Relaxed point defects in Sr3Ti2O7 (I4/mmm)

Each is one defect in a periodic cell, named by the atoms that it adds and removes. Nearby atoms may have rearranged, and its site needn't be the most stable one. Unless it was free, the lattice is the bulk crystal's, which may come from another functional.

Mn in place of one Ti atom (MnO63Sr27Ti17, charge +3, atomic moments summing to 3.7 μB), loosely relaxed in r2SCAN:
108
Lattice="11.7077 0 0 0 11.7077 0 5.8539 5.8539 10.171" pbc="T T T"
O 5.853 1.952 0
O 3.9 1.949 1.938
O 7.805 1.947 1.939
O 11.705 1.949 1.931
O 3.928 5.853 1.886
O 7.782 5.853 1.894
O 1.947 7.803 1.95
O 5.852 7.796 1.949
O 3.899 9.756 1.937
O 7.804 9.757 1.938
O 11.706 9.756 1.931
O 1.945 11.706 1.949
Ti 1.947 1.948 1.987
Ti 5.852 1.948 1.994
Ti 9.757 1.946 1.988
O 1.948 3.901 1.95
O 5.853 3.911 1.954
O 9.757 3.9 1.951
Ti 1.944 5.852 1.978
Ti 9.76 5.85 1.978
O 11.707 5.85 1.952
O 9.756 7.803 1.951
Ti 1.946 9.757 1.989
Ti 5.85 9.752 1.994
Ti 9.756 9.756 1.988
O 5.851 11.707 1.961
O 9.759 11.706 1.951
Ti 5.855 5.85 2.07
Sr 3.879 3.885 3.749
Sr 11.703 3.895 3.749
Sr 3.879 7.82 3.749
Sr 11.703 7.808 3.748
Sr 7.826 3.885 3.751
Sr 7.824 7.819 3.75
Sr 3.896 11.707 3.753
Sr 7.805 11.705 3.752
Sr 11.705 11.707 3.759
O 5.852 5.854 3.935
O 9.72 5.852 3.92
O 13.702 5.852 3.917
O 5.852 9.745 3.929
O 9.764 9.76 3.929
O 13.649 9.76 3.929
O 5.854 13.668 3.93
O 9.764 13.653 3.931
O 13.65 13.654 3.929
O 3.903 3.903 6.24
O 7.8 3.904 6.241
O 11.704 3.912 6.242
O 3.906 7.805 6.24
O 7.797 7.804 6.241
O 11.704 7.801 6.241
O 3.889 11.711 6.246
O 7.82 11.711 6.244
O 11.713 11.707 6.307
Sr 5.853 5.853 6.431
Sr 9.759 5.851 6.423
Sr 13.657 5.851 6.423
Sr 5.853 9.768 6.427
Sr 9.775 9.775 6.436
Sr 13.633 9.778 6.436
Sr 5.853 13.644 6.428
Sr 9.767 13.636 6.434
Sr 13.641 13.635 6.434
O 7.802 5.855 8.218
O 11.706 5.857 8.216
O 15.609 5.855 8.218
O 5.852 7.811 8.236
Ti 7.805 7.804 8.172
O 9.755 7.812 8.236
Ti 11.707 7.8 8.18
O 13.657 7.814 8.234
Ti 15.609 7.804 8.168
O 7.815 9.76 8.219
O 11.702 9.792 8.222
O 15.6 9.76 8.219
O 5.855 11.709 8.221
Ti 7.801 11.706 8.189
O 9.808 11.712 8.227
Mn 11.696 11.702 8.2
O 13.613 11.711 8.231
Ti 15.597 11.705 8.189
O 11.702 13.631 8.221
O 7.814 13.659 8.219
O 15.599 13.659 8.22
O 5.852 15.607 8.235
Ti 7.803 15.609 8.172
O 9.755 15.609 8.237
Ti 11.706 15.583 8.18
O 13.655 15.607 8.235
Ti 15.609 15.608 8.172
O 11.721 11.706 10.072
Sr 5.851 5.853 10.167
Sr 9.764 5.856 10.169
O 7.806 7.806 10.169
O 15.604 7.806 10.169
Sr 13.661 9.748 10.159
Sr 5.856 9.768 10.165
Sr 9.753 9.751 10.16
O 7.809 11.708 10.164
O 15.611 11.709 10.169
Sr 17.553 13.643 10.165
Sr 9.742 13.661 10.162
Sr 13.661 13.659 10.164
O 7.808 15.608 10.169
O 11.706 15.615 10.169
O 15.605 15.608 10.169
Sr 13.649 17.556 10.169

Mn in place of one Ti atom (MnO63Sr27Ti17, charge +1, atomic moments summing to 2 μB), loosely relaxed in r2SCAN:
108
Lattice="11.7077 0 0 0 11.7077 0 5.8539 5.8539 10.171" pbc="T T T"
Sr 0.009 0.005 0.002
Sr 3.913 0.007 0.001
Sr 7.803 0.004 0.004
O 1.957 1.955 0.005
O 5.857 1.963 0.001
O 9.76 1.952 0.005
Sr 0.014 3.911 0.001
O 1.944 5.855 0.002
O 9.761 5.859 0.004
Sr 0.014 7.806 0.002
O 1.955 9.763 0.006
O 5.858 9.751 0.002
O 9.754 9.757 0.004
O 3.91 5.857 1.945
O 7.802 5.857 1.94
Ti 1.957 1.955 1.988
O 3.906 1.953 1.959
Ti 5.861 1.956 1.992
O 7.808 1.956 1.961
Ti 9.762 1.955 1.983
O 11.711 1.953 1.957
O 1.954 3.906 1.961
O 5.856 3.908 1.952
O 9.76 3.905 1.955
Ti 1.961 5.859 1.988
Ti 5.864 5.858 2.005
Ti 9.767 5.858 1.986
O 11.71 5.857 1.97
O 1.955 7.808 1.958
O 5.854 7.806 1.952
O 9.758 7.809 1.959
Ti 1.957 9.761 1.983
O 3.905 9.762 1.959
Ti 5.861 9.76 1.988
O 7.809 9.757 1.962
Ti 9.762 9.76 1.984
O 11.71 9.762 1.953
O 1.951 11.712 1.96
O 5.858 11.711 1.951
O 9.762 11.711 1.953
Sr 3.899 3.9 3.753
Sr 7.821 3.909 3.758
Sr 11.712 3.906 3.752
Sr 3.899 7.82 3.756
Sr 7.814 7.807 3.759
Sr 11.715 7.817 3.752
Sr 3.907 11.711 3.754
Sr 7.813 11.711 3.754
Sr 11.708 11.707 3.773
O 5.856 5.854 3.925
O 9.739 5.855 3.94
O 13.684 5.858 3.943
O 5.857 9.759 3.942
O 9.767 9.763 3.943
O 13.656 9.762 3.946
O 5.859 13.665 3.942
O 9.768 13.66 3.944
O 13.654 13.659 3.947
O 3.911 3.911 6.238
O 7.803 3.906 6.24
O 11.711 3.901 6.24
O 3.909 7.806 6.241
O 7.81 7.812 6.24
O 11.709 7.81 6.241
O 3.894 11.709 6.241
O 7.807 11.712 6.241
O 11.716 11.712 6.294
Sr 5.866 5.861 6.419
Sr 9.766 5.859 6.418
Sr 13.655 5.86 6.42
Sr 5.865 9.76 6.419
Sr 9.79 9.783 6.434
Sr 13.639 9.788 6.44
Sr 9.789 13.637 6.437
Sr 13.639 13.631 6.444
Sr 5.866 13.66 6.42
O 7.812 5.858 8.22
O 11.71 5.859 8.224
O 15.609 5.857 8.223
O 5.858 7.812 8.224
Ti 7.814 7.812 8.185
O 9.763 7.817 8.222
Ti 11.714 7.827 8.193
O 13.66 7.812 8.22
Ti 15.614 7.814 8.182
O 7.809 9.763 8.223
O 11.712 9.803 8.22
O 15.606 9.763 8.228
O 5.847 11.713 8.213
Ti 7.84 11.713 8.187
O 9.793 11.711 8.221
Mn 11.713 11.713 8.219
O 13.614 11.711 8.228
Ti 15.612 11.713 8.182
O 11.71 13.625 8.221
O 7.81 13.659 8.224
O 15.605 13.66 8.224
O 5.857 15.611 8.225
Ti 7.817 15.612 8.184
O 9.763 15.608 8.222
Ti 11.714 15.602 8.189
O 13.659 15.611 8.218
Ti 15.613 15.612 8.179
O 11.708 11.71 10.124
Sr 9.783 9.779 10.168
Sr 13.638 9.787 10.164
Sr 9.788 13.64 10.166
Sr 13.641 13.636 10.161

Mn in place of one Ti atom (MnO63Sr27Ti17, charge -1, atomic moments summing to 2 μB), loosely relaxed in r2SCAN:
108
Lattice="11.7077 0 0 0 11.7077 0 5.8539 5.8539 10.171" pbc="T T T"
O 5.852 1.947 0.011
O 1.954 1.955 0.016
O 9.75 1.955 0.015
O 1.946 5.853 0.011
O 9.758 5.853 0.011
O 1.954 9.751 0.016
O 5.851 9.759 0.011
O 9.751 9.752 0.015
Ti 1.949 1.948 1.98
Ti 5.852 1.948 1.987
Ti 9.757 1.948 1.978
O 3.901 1.95 1.967
O 7.802 1.951 1.969
O 11.706 1.951 1.964
O 1.95 3.903 1.969
O 5.853 3.904 1.956
O 9.755 3.903 1.967
Ti 1.947 5.852 1.987
O 3.903 5.853 1.957
Ti 5.851 5.851 1.971
O 7.804 5.854 1.957
Ti 9.754 5.851 1.986
O 11.707 5.854 1.965
O 1.95 7.804 1.967
O 5.852 7.805 1.956
O 9.755 7.804 1.969
Ti 1.949 9.755 1.978
O 3.901 9.758 1.968
Ti 5.852 9.754 1.986
O 7.802 9.755 1.968
Ti 9.756 9.756 1.977
O 11.705 9.755 1.965
O 1.948 11.708 1.964
O 5.853 11.708 1.967
O 9.754 11.708 1.965
Sr 3.896 3.888 3.761
Sr 7.808 3.9 3.762
Sr 11.705 3.895 3.756
Sr 3.895 7.811 3.761
Sr 7.803 7.808 3.763
Sr 11.711 7.81 3.758
Sr 3.891 11.709 3.757
Sr 7.816 11.702 3.759
Sr 11.704 11.705 3.768
O 5.848 5.852 3.929
O 9.752 5.856 3.948
O 13.668 5.851 3.949
O 5.852 9.754 3.948
O 5.858 13.662 3.949
O 9.765 9.76 3.951
O 13.647 9.768 3.952
O 13.643 13.648 3.953
O 9.763 13.651 3.952
O 3.904 3.912 6.236
O 7.799 3.906 6.237
O 11.708 3.887 6.231
O 3.906 7.797 6.236
O 7.801 7.799 6.237
O 11.704 7.819 6.233
O 3.893 11.705 6.232
O 7.809 11.71 6.232
O 11.709 11.707 6.273
Sr 5.857 5.855 6.424
Sr 9.768 5.85 6.433
Sr 13.64 5.856 6.434
Sr 5.851 9.763 6.433
Sr 9.786 9.797 6.442
Sr 13.624 9.789 6.442
Sr 9.789 13.619 6.444
Sr 13.628 13.623 6.443
Sr 5.847 13.65 6.433
O 7.804 5.854 8.229
O 11.705 5.852 8.219
O 15.611 5.853 8.225
O 5.852 7.802 8.229
Ti 7.806 7.808 8.184
O 9.751 7.807 8.219
Ti 11.705 7.83 8.19
O 13.662 7.806 8.22
Ti 15.605 7.808 8.183
O 7.805 9.752 8.221
O 11.705 9.771 8.231
O 15.608 9.752 8.221
O 5.853 11.707 8.218
Ti 7.83 11.706 8.189
O 9.772 11.706 8.234
Mn 11.704 11.705 8.208
O 13.639 11.706 8.231
Ti 15.581 11.709 8.188
O 11.707 13.639 8.231
O 7.804 13.663 8.219
O 15.608 13.662 8.221
O 5.853 15.613 8.227
Ti 7.806 15.607 8.184
O 9.75 15.607 8.22
Ti 11.707 15.583 8.188
O 13.661 15.608 8.219
Ti 15.606 15.606 8.184
O 11.707 11.708 10.147
Sr 13.638 13.639 10.15
Sr 5.852 5.852 10.164
Sr 9.76 5.852 10.157
Sr 13.653 5.852 10.156
Sr 5.851 9.759 10.157
Sr 9.773 9.773 10.153
Sr 13.637 9.773 10.151
Sr 9.773 13.637 10.151
Sr 5.851 13.654 10.156

Mn in place of one Ti atom (MnO63Sr27Ti17, atomic moments summing to 2.9 μB), relaxed in r2SCAN:
108
Lattice="11.7077 0 0 0 11.7077 0 5.8539 5.8539 10.171" pbc="T T T"
Sr 0.005 0.004 0.002
Sr 3.909 0.005 0.002
Sr 7.81 0.005 0.001
O 1.955 1.956 0.005
O 9.758 1.956 0.005
Sr 0.007 3.908 0.002
Sr 0.007 7.809 0.002
O 1.956 9.759 0.005
O 9.758 9.759 0.005
Ti 1.957 1.954 1.983
O 3.907 1.954 1.961
Ti 5.86 1.955 1.989
O 7.807 1.954 1.961
Ti 9.763 1.955 1.98
O 11.711 1.954 1.957
O 1.953 3.907 1.961
O 5.857 3.908 1.951
O 9.76 3.908 1.961
Ti 1.958 5.858 1.99
O 3.907 5.857 1.951
Ti 5.861 5.858 1.987
O 7.806 5.858 1.952
Ti 9.764 5.858 1.989
O 11.71 5.857 1.955
O 1.952 7.808 1.961
O 5.857 7.807 1.952
O 9.761 7.808 1.961
Ti 1.957 9.76 1.981
O 3.907 9.761 1.961
Ti 5.86 9.761 1.988
O 7.807 9.762 1.961
Ti 9.762 9.76 1.979
O 11.711 9.761 1.957
O 1.953 11.712 1.957
O 5.857 11.711 1.955
O 9.761 11.712 1.957
Sr 3.903 3.901 3.755
Sr 7.816 3.899 3.754
Sr 11.712 3.898 3.755
Sr 3.9 7.816 3.754
Sr 7.818 7.817 3.754
Sr 11.712 7.816 3.755
Sr 3.899 11.71 3.755
Sr 7.818 11.71 3.755
Sr 11.713 11.713 3.765
O 5.856 5.858 3.926
O 9.755 5.857 3.942
O 13.665 5.857 3.942
O 5.856 9.756 3.943
O 9.768 9.767 3.945
O 13.655 9.766 3.946
O 5.856 13.665 3.943
O 9.766 13.656 3.946
O 13.657 13.658 3.946
O 3.911 3.911 6.237
O 7.804 3.911 6.237
O 11.711 3.897 6.24
O 3.912 7.803 6.237
O 7.802 7.802 6.237
O 11.711 7.817 6.24
O 3.896 11.711 6.239
O 7.816 11.711 6.24
O 11.711 11.71 6.281
Sr 5.858 5.857 6.423
Sr 9.766 5.859 6.427
Sr 13.66 5.86 6.427
Sr 5.86 9.766 6.427
Sr 9.784 9.784 6.437
Sr 13.642 9.788 6.438
Sr 9.788 13.639 6.438
Sr 13.638 13.636 6.439
Sr 5.861 13.66 6.427
O 7.813 5.857 8.223
O 11.712 5.857 8.217
O 15.61 5.857 8.224
O 5.857 7.813 8.224
Ti 7.812 7.812 8.187
O 9.763 7.815 8.22
Ti 11.713 7.827 8.194
O 13.659 7.815 8.219
Ti 15.613 7.813 8.186
O 7.814 9.762 8.22
O 11.711 9.8 8.226
O 15.607 9.762 8.219
O 5.856 11.712 8.217
Ti 7.83 11.712 8.195
O 9.799 11.711 8.226
Mn 11.716 11.714 8.211
O 13.621 11.711 8.227
Ti 15.609 11.713 8.194
O 11.711 13.622 8.227
O 7.815 13.659 8.219
O 15.607 13.659 8.219
O 5.857 15.609 8.224
Ti 7.813 15.613 8.186
O 9.762 15.607 8.219
Ti 11.713 15.605 8.193
O 13.659 15.607 8.218
Ti 15.613 15.613 8.185
O 11.711 11.712 10.135
O 11.711 7.812 10.169
Sr 9.779 9.777 10.166
Sr 13.649 9.78 10.163
O 7.81 11.711 10.169
O 15.609 11.711 10.169
Sr 9.781 13.648 10.164
Sr 13.649 13.646 10.162
O 11.711 15.61 10.17

Mn in place of one Ti atom (MnO63Sr27Ti17, charge +2, atomic moments summing to 1.1 μB), loosely relaxed in r2SCAN:
108
Lattice="11.7077 0 0 0 11.7077 0 5.8539 5.8539 10.171" pbc="T T T"
O 1.946 1.95 0
O 1.949 9.753 0.001
O 9.749 9.755 0
O 11.7 1.949 1.948
O 1.942 3.902 1.949
O 5.837 3.92 1.931
O 9.743 3.902 1.948
O 3.903 5.857 1.931
O 7.761 5.856 1.884
O 11.686 5.852 1.946
O 5.836 7.792 1.941
O 9.745 7.802 1.948
Ti 1.944 1.945 1.984
O 3.894 1.949 1.952
Ti 5.847 1.944 1.988
Ti 9.753 1.945 1.984
O 7.798 1.952 1.951
Ti 1.943 5.852 1.976
Ti 9.752 5.85 1.975
O 1.94 7.804 1.952
Ti 1.941 9.758 1.984
O 3.893 9.758 1.959
Ti 5.847 9.753 1.985
O 7.797 9.753 1.953
Ti 9.752 9.755 1.983
O 11.7 9.757 1.954
O 1.939 11.707 1.956
O 5.845 11.711 1.953
O 9.751 11.707 1.952
Ti 5.839 5.851 2.069
Sr 3.872 3.875 3.754
Sr 7.813 3.886 3.753
Sr 11.703 3.894 3.751
Sr 3.867 7.834 3.757
Sr 7.817 7.826 3.753
Sr 11.704 7.813 3.751
Sr 3.896 11.701 3.757
Sr 7.8 11.697 3.753
Sr 11.69 11.705 3.759
O 13.658 5.849 3.923
O 5.852 5.851 3.934
O 9.694 5.852 3.915
O 5.848 9.743 3.934
O 9.758 9.759 3.94
O 13.642 9.766 3.943
O 13.644 13.649 3.938
O 5.849 13.682 3.929
O 9.756 13.654 3.937
O 3.893 3.903 6.232
O 7.801 3.899 6.234
O 11.7 3.908 6.234
O 3.896 7.806 6.235
O 7.796 7.805 6.237
O 11.7 7.821 6.236
O 3.855 11.71 6.24
O 7.798 11.712 6.241
O 11.65 11.716 6.323
Sr 5.858 5.844 6.432
Sr 9.755 5.839 6.414
Sr 13.648 5.84 6.414
Sr 5.868 9.756 6.415
Sr 9.792 9.759 6.438
Sr 13.649 9.751 6.441
Sr 9.782 13.645 6.43
Sr 13.656 13.647 6.435
Sr 5.865 13.661 6.417
O 7.811 5.854 8.221
O 11.697 5.866 8.215
O 15.609 5.854 8.216
O 5.85 7.809 8.221
Ti 7.809 7.803 8.177
O 9.756 7.827 8.22
Ti 11.711 7.778 8.188
O 13.654 7.804 8.219
Ti 15.61 7.799 8.177
O 7.8 9.76 8.22
O 11.727 9.819 8.215
O 15.596 9.76 8.216
O 5.839 11.711 8.21
Ti 7.872 11.703 8.183
O 9.786 11.707 8.22
Mn 11.778 11.684 8.213
O 13.583 11.706 8.204
Ti 15.666 11.703 8.186
O 11.725 13.625 8.213
O 7.806 13.655 8.22
O 15.587 13.655 8.218
O 5.849 15.604 8.217
Ti 7.808 15.604 8.18
O 9.756 15.598 8.216
Ti 11.71 15.563 8.185
O 13.652 15.62 8.216
Ti 15.609 15.605 8.179
O 11.655 11.718 10.037
O 11.702 7.819 10.164
O 15.599 7.81 10.17
Sr 5.866 9.749 10.167
Sr 9.777 9.749 10.163
Sr 13.66 9.732 10.163
O 7.79 11.708 10.168
O 15.572 11.707 10.151
Sr 5.857 13.666 10.167
Sr 9.759 13.672 10.169
Sr 13.657 13.666 10.168
O 11.7 15.611 10.168
Sr 9.756 17.549 10.168
Sr 13.652 17.541 10.168
Sr 17.554 17.552 10.167

N in place of one O atom (NO62Sr27Ti18, charge -1), loosely relaxed in r2SCAN:
108
Lattice="11.7077 0 0 0 11.7077 0 5.8539 5.8539 10.171" pbc="T T T"
O 5.852 1.964 -0.001
O 9.754 1.952 0
Sr -0.001 3.906 0
Sr 0 7.798 -0.001
Sr 3.888 7.811 -0.001
Sr 7.819 7.814 -0.001
O 5.852 9.741 0
O 1.95 9.755 0
O 9.756 9.755 0
Sr 3.906 11.704 0.001
Ti 5.854 5.849 1.881
O 11.704 5.851 1.944
O 5.851 11.706 1.944
Ti 1.95 1.949 1.99
O 3.898 1.946 1.953
O 7.802 1.946 1.955
Ti 9.752 1.948 1.992
Ti 5.851 1.952 1.985
O 11.705 1.95 1.951
O 1.945 3.9 1.954
O 5.85 3.883 1.992
O 9.752 3.899 1.954
Ti 1.957 5.85 1.985
Ti 9.75 5.849 1.986
O 3.881 5.851 1.994
O 7.819 5.851 1.99
O 1.943 7.803 1.956
O 5.85 7.821 1.99
O 9.755 7.804 1.957
Ti 1.951 9.75 1.992
Ti 5.85 9.745 1.987
O 3.899 9.755 1.954
O 7.802 9.755 1.957
Ti 9.752 9.751 1.991
O 11.705 9.75 1.952
O 1.948 11.705 1.953
O 9.749 11.705 1.95
Sr 3.931 3.925 3.748
Sr 7.774 3.932 3.749
Sr 11.706 3.91 3.743
Sr 3.932 7.777 3.747
Sr 7.772 7.767 3.747
Sr 11.707 7.792 3.746
Sr 3.912 11.703 3.744
Sr 7.797 11.706 3.745
Sr 11.699 11.705 3.745
O 9.781 5.853 3.948
O 13.632 5.852 3.947
O 9.752 9.75 3.939
O 5.855 9.783 3.949
O 13.655 9.755 3.939
O 5.854 13.631 3.948
O 9.752 13.662 3.939
O 13.656 13.656 3.938
O 5.847 5.854 4
O 3.901 3.9 6.231
O 7.806 3.902 6.232
O 11.711 3.931 6.222
O 3.9 7.809 6.231
O 7.805 7.805 6.23
O 11.711 7.779 6.221
O 3.929 11.707 6.221
O 7.78 11.709 6.221
O 11.705 11.71 6.17
Sr 5.852 5.854 6.425
Sr 9.767 5.853 6.421
Sr 13.651 5.852 6.426
Sr 5.854 9.769 6.426
Sr 9.786 9.782 6.423
Sr 13.63 9.787 6.421
Sr 5.853 13.649 6.424
Sr 9.786 13.632 6.421
Sr 13.633 13.629 6.421
O 7.811 5.855 8.216
O 11.708 5.855 8.225
O 15.609 5.855 8.217
O 5.855 7.811 8.216
Ti 7.807 7.809 8.179
O 9.757 7.803 8.215
Ti 11.708 7.809 8.183
O 13.661 7.806 8.213
Ti 15.61 7.808 8.18
O 11.71 9.739 8.176
O 7.804 9.757 8.215
O 15.614 9.757 8.215
O 5.854 11.71 8.226
Ti 7.812 11.709 8.184
O 9.738 11.709 8.176
O 13.676 11.71 8.178
Ti 15.605 11.71 8.183
O 7.804 13.66 8.213
O 11.71 13.677 8.179
O 15.614 13.661 8.214
O 5.855 15.608 8.217
Ti 7.808 15.61 8.18
O 9.758 15.616 8.215
Ti 11.709 15.602 8.184
O 13.66 15.614 8.214
Ti 15.61 15.611 8.18
Ti 11.707 11.703 8.284
Sr 5.852 5.853 10.169
O 7.806 7.806 10.169
Sr 9.748 9.745 10.168
Sr 13.667 9.741 10.169
O 7.816 11.705 10.17
N 11.707 11.71 10.17
O 15.593 11.706 10.17
Sr 13.653 17.558 10.169

N in place of one O atom (NO62Sr27Ti18, charge +1, atomic moments summing to 1.4 μB), relaxed in r2SCAN:
108
Lattice="11.7077 0 0 0 11.7077 0 5.8539 5.8539 10.171" pbc="T T T"
Sr -0.001 -0.002 -0.001
O 5.852 1.946 -0.001
O 9.755 1.95 -0.001
Sr 3.842 3.84 -0.001
Sr 7.864 3.84 -0.001
Sr 0 3.897 -0.001
O 1.943 5.853 0
N 5.852 5.854 -0.001
Sr 0 7.807 -0.001
Sr 3.842 7.864 -0.001
Sr 7.865 7.863 -0.001
O 5.852 9.763 -0.001
O 9.755 9.755 0
Sr 7.807 11.705 -0.001
O 3.899 1.949 1.949
O 7.802 1.95 1.949
O 1.948 3.901 1.949
O 5.848 3.918 1.934
O 9.751 3.9 1.949
O 3.915 5.851 1.937
O 7.782 5.851 1.931
O 1.947 7.802 1.949
O 5.848 7.785 1.934
O 9.751 7.803 1.949
O 3.899 9.753 1.949
O 7.801 9.752 1.95
Ti 1.946 1.944 1.988
Ti 5.851 1.942 1.98
Ti 9.757 1.943 1.987
O 11.705 1.949 1.956
Ti 1.949 5.849 1.981
Ti 9.759 5.849 1.98
O 11.703 5.851 1.967
Ti 1.945 9.755 1.988
Ti 5.851 9.753 1.98
Ti 9.758 9.755 1.988
O 11.704 9.753 1.956
O 1.947 11.706 1.956
O 5.85 11.706 1.967
O 9.751 11.705 1.956
Ti 5.853 5.847 2.12
Sr 11.708 3.896 3.749
Sr 11.708 7.806 3.749
Sr 3.898 11.705 3.749
Sr 7.808 11.705 3.75
Sr 11.703 11.705 3.722
Sr 3.877 3.874 3.757
Sr 7.827 3.878 3.757
Sr 3.878 7.827 3.757
Sr 7.825 7.822 3.756
O 9.73 5.852 3.933
O 13.677 5.853 3.933
O 5.853 9.734 3.933
O 9.746 9.746 3.938
O 13.664 9.749 3.938
O 5.852 13.681 3.933
O 9.747 13.666 3.937
O 13.663 13.663 3.937
O 5.849 5.851 4.002
O 3.896 3.896 6.232
O 7.812 3.894 6.232
O 11.706 3.881 6.236
O 3.895 7.811 6.232
O 7.813 7.814 6.231
O 11.707 7.827 6.236
O 3.88 11.707 6.236
O 7.827 11.707 6.237
O 11.707 11.712 6.166
Sr 5.856 5.855 6.447
Sr 9.752 5.852 6.42
Sr 13.662 5.852 6.42
Sr 9.736 9.736 6.413
Sr 13.683 9.73 6.412
Sr 5.853 9.753 6.42
Sr 5.854 13.663 6.42
Sr 9.734 13.679 6.413
Sr 13.683 13.684 6.412
Ti 11.711 11.706 8.049
O 7.807 5.855 8.213
O 11.709 5.856 8.202
O 15.611 5.854 8.213
O 5.855 7.807 8.213
Ti 7.803 7.803 8.182
O 9.758 7.808 8.22
Ti 11.709 7.8 8.189
O 13.66 7.807 8.22
Ti 15.615 7.803 8.182
O 7.807 9.757 8.219
O 11.71 9.776 8.234
O 15.611 9.757 8.22
O 5.855 11.709 8.202
Ti 7.804 11.709 8.19
O 9.776 11.71 8.239
O 13.643 11.71 8.232
Ti 15.615 11.709 8.188
O 11.71 13.644 8.236
O 7.807 13.66 8.22
O 15.611 13.659 8.22
O 5.854 15.611 8.213
Ti 7.803 15.615 8.182
O 9.758 15.611 8.22
Ti 11.709 15.611 8.189
O 13.66 15.611 8.22
Ti 15.614 15.614 8.182
O 7.804 7.804 10.17
O 15.614 11.707 10.17
O 7.804 15.609 10.17
Sr 9.752 17.559 10.17

N in place of one O atom (NO62Sr27Ti18, charge +3, atomic moments summing to 1.5 μB), loosely relaxed in r2SCAN:
108
Lattice="11.7077 0 0 0 11.7077 0 5.8539 5.8539 10.171" pbc="T T T"
O 1.94 1.946 0.021
O 9.725 1.942 0.009
O 5.661 5.855 0.033
O 9.797 5.853 0
O 1.94 9.762 0.02
O 9.727 9.767 0.009
Sr 3.885 11.707 0.041
Sr 7.787 11.708 0.045
Sr 11.688 11.709 0.017
Sr 3.873 3.816 0.092
Sr 7.848 3.833 0.097
Sr 11.687 3.855 0.061
Sr 3.873 7.892 0.093
Sr 7.85 7.874 0.096
Sr 11.685 7.852 0.061
O 1.949 3.908 1.945
O 9.75 3.906 1.934
O 7.794 5.853 1.91
O 11.734 5.853 1.892
O 1.949 7.799 1.945
O 9.751 7.803 1.934
O 5.846 11.709 1.911
Ti 5.85 1.947 2.03
O 7.795 1.946 1.965
O 11.701 1.947 1.952
Ti 1.95 1.957 2.015
O 3.901 1.951 1.976
Ti 9.74 1.955 2.017
O 5.855 3.908 2.011
Ti 1.961 5.853 2.019
Ti 9.756 5.853 1.989
O 5.856 7.801 2.012
Ti 1.95 9.75 2.014
O 3.901 9.755 1.977
Ti 5.851 9.761 2.029
O 7.796 9.758 1.964
Ti 9.741 9.751 2.017
O 11.701 9.756 1.951
O 1.953 11.707 1.974
O 9.742 11.708 1.984
O 3.912 5.854 2.078
Ti 5.836 5.853 2.118
Sr 11.702 11.705 3.564
Sr 3.882 3.889 3.776
Sr 7.802 3.916 3.762
Sr 11.7 3.911 3.759
Sr 3.883 7.816 3.776
Sr 7.804 7.79 3.764
Sr 11.7 7.796 3.76
Sr 3.887 11.71 3.779
Sr 7.826 11.705 3.799
O 9.764 5.853 3.926
O 13.618 5.854 3.939
O 9.736 9.697 3.924
O 13.65 9.726 3.948
O 9.736 13.718 3.925
O 13.647 13.688 3.949
O 5.911 5.854 3.993
O 5.853 9.801 3.96
O 5.854 13.614 3.96
O 10.867 11.71 5.993
N 12.126 11.709 6.106
O 3.895 3.891 6.257
O 7.75 3.917 6.257
O 11.69 3.92 6.266
O 3.894 7.821 6.257
O 7.751 7.792 6.259
O 11.691 7.79 6.265
O 3.832 11.706 6.291
O 8.023 11.709 6.343
Sr 9.72 5.857 6.442
Sr 13.639 5.855 6.449
Sr 9.613 9.543 6.374
Sr 13.751 9.642 6.431
Sr 5.824 9.689 6.444
Sr 5.819 13.729 6.442
Sr 13.754 13.776 6.432
Sr 9.612 13.874 6.374
Sr 5.84 5.855 6.464
O 11.418 9.912 8.115
O 11.419 13.505 8.115
O 15.545 5.854 8.23
O 9.729 7.724 8.24
Ti 11.671 7.791 8.222
Ti 15.589 7.8 8.239
O 13.614 7.906 8.245
O 7.892 9.776 8.242
O 15.617 9.77 8.25
O 5.859 11.71 8.213
Ti 7.659 11.708 8.222
Ti 15.601 11.707 8.236
O 7.893 13.639 8.242
O 13.614 15.513 8.245
Ti 11.671 15.621 8.223
Ti 15.588 15.614 8.238
O 9.729 15.695 8.238
O 7.733 5.854 8.251
O 11.746 5.853 8.269
O 5.827 7.832 8.26
Ti 7.781 7.785 8.254
O 15.616 13.645 8.251
O 5.827 15.586 8.259
Ti 7.781 15.632 8.254
O 13.634 11.708 8.374
Ti 11.84 11.708 8.452
O 8.066 11.708 10.092
O 11.694 7.897 10.163
O 11.695 15.518 10.163
